Relaxed surfaces of TaC3Ti2 (P4/nmm)

Miller indices refer to the conventional cell with roughly a = 3.1 Å, c = 13.1 Å. A slab's termination, or an adsorbate's site, needn't be the most stable one. Unless it was free, the lattice is the bulk crystal's, which may come from another functional.

A (001) slab (6 C, 2 Ta and 4 Ti atoms), relaxed in r2SCAN:
12
Lattice="3.1022 0 0 0 3.1022 0 0 0 25.7571" pbc="T T F"
C 0.776 0.776 7.413
Ta 2.327 2.327 7.589
C 2.327 2.327 9.614
Ti 0.776 0.776 9.741
C 0.776 0.776 11.805
Ti 2.327 2.327 11.827
Ti 0.776 0.776 13.931
C 2.327 2.327 13.952
Ti 2.327 2.327 16.016
C 0.776 0.776 16.143
Ta 0.776 0.776 18.168
C 2.327 2.327 18.344

A (001) slab with H added as an adsorbate (24 C, 1 H, 8 Ta and 16 Ti atoms), relaxed in r2SCAN with the first 24 atoms held:
49
Lattice="6.2044 0 0 0 6.2044 0 0 0 25.7571" pbc="T T F"
C 0.776 0.776 6.163
C 3.878 0.776 6.163
C 0.776 3.878 6.163
C 3.878 3.878 6.163
Ta 2.327 2.327 6.339
Ta 5.429 2.327 6.339
Ta 2.327 5.429 6.339
Ta 5.429 5.429 6.339
C 2.327 2.327 8.364
C 5.429 2.327 8.364
C 2.327 5.429 8.364
C 5.429 5.429 8.364
Ti 0.776 0.776 8.491
Ti 3.878 0.776 8.491
Ti 0.776 3.878 8.491
Ti 3.878 3.878 8.491
C 0.776 0.776 10.555
C 3.878 0.776 10.555
Ti 2.327 2.327 10.577
Ti 5.429 2.327 10.577
C 0.776 3.878 10.555
C 3.878 3.878 10.555
Ti 2.327 5.429 10.577
Ti 5.429 5.429 10.577
Ti 0.776 0.776 12.679
Ti 3.878 0.776 12.683
C 2.328 2.328 12.704
C 5.428 2.328 12.704
Ti 0.776 3.878 12.683
Ti 3.878 3.878 12.695
C 2.328 5.428 12.704
C 5.428 5.428 12.704
Ti 2.305 2.305 14.78
Ti 5.45 2.305 14.78
Ti 2.305 5.45 14.78
Ti 5.45 5.45 14.78
C 0.776 0.776 14.862
C 3.878 0.776 14.902
C 0.776 3.878 14.902
C 3.878 3.878 14.881
Ta 3.878 0.776 16.935
Ta 0.776 3.878 16.935
Ta 3.878 3.878 16.897
Ta 0.776 0.776 17.103
C 2.335 2.335 17.093
C 5.42 2.335 17.093
C 2.335 5.42 17.093
C 5.42 5.42 17.093
H 0.776 0.776 18.927

A (001) slab with H added as an adsorbate (24 C, 1 H, 8 Ta and 16 Ti atoms), relaxed in r2SCAN with the first 24 atoms held:
49
Lattice="6.2044 0 0 0 6.2044 0 0 0 25.7571" pbc="T T F"
C 0.776 0.776 6.163
C 3.878 0.776 6.163
C 0.776 3.878 6.163
C 3.878 3.878 6.163
Ta 2.327 2.327 6.339
Ta 5.429 2.327 6.339
Ta 2.327 5.429 6.339
Ta 5.429 5.429 6.339
C 2.327 2.327 8.364
C 5.429 2.327 8.364
C 2.327 5.429 8.364
C 5.429 5.429 8.364
Ti 0.776 0.776 8.491
Ti 3.878 0.776 8.491
Ti 0.776 3.878 8.491
Ti 3.878 3.878 8.491
C 0.776 0.776 10.555
C 3.878 0.776 10.555
Ti 2.327 2.327 10.577
Ti 5.429 2.327 10.577
C 0.776 3.878 10.555
C 3.878 3.878 10.555
Ti 2.327 5.429 10.577
Ti 5.429 5.429 10.577
Ti 0.764 0.764 12.677
Ti 3.889 0.764 12.677
C 2.327 2.327 12.71
C 5.429 2.327 12.7
Ti 0.764 3.889 12.677
Ti 3.889 3.889 12.677
C 2.327 5.429 12.7
C 5.429 5.429 12.696
Ti 2.327 2.327 14.703
Ti 5.429 2.327 14.763
Ti 2.327 5.429 14.763
Ti 5.429 5.429 14.778
C 0.784 0.784 14.899
C 3.869 0.784 14.899
C 0.784 3.869 14.899
C 3.869 3.869 14.899
Ta 0.755 0.755 16.917
Ta 3.898 0.755 16.917
Ta 0.755 3.898 16.917
Ta 3.898 3.898 16.917
C 5.429 2.327 17.113
C 2.327 5.429 17.113
C 5.429 5.429 17.104
C 2.327 2.327 17.41
H 2.327 2.327 18.531
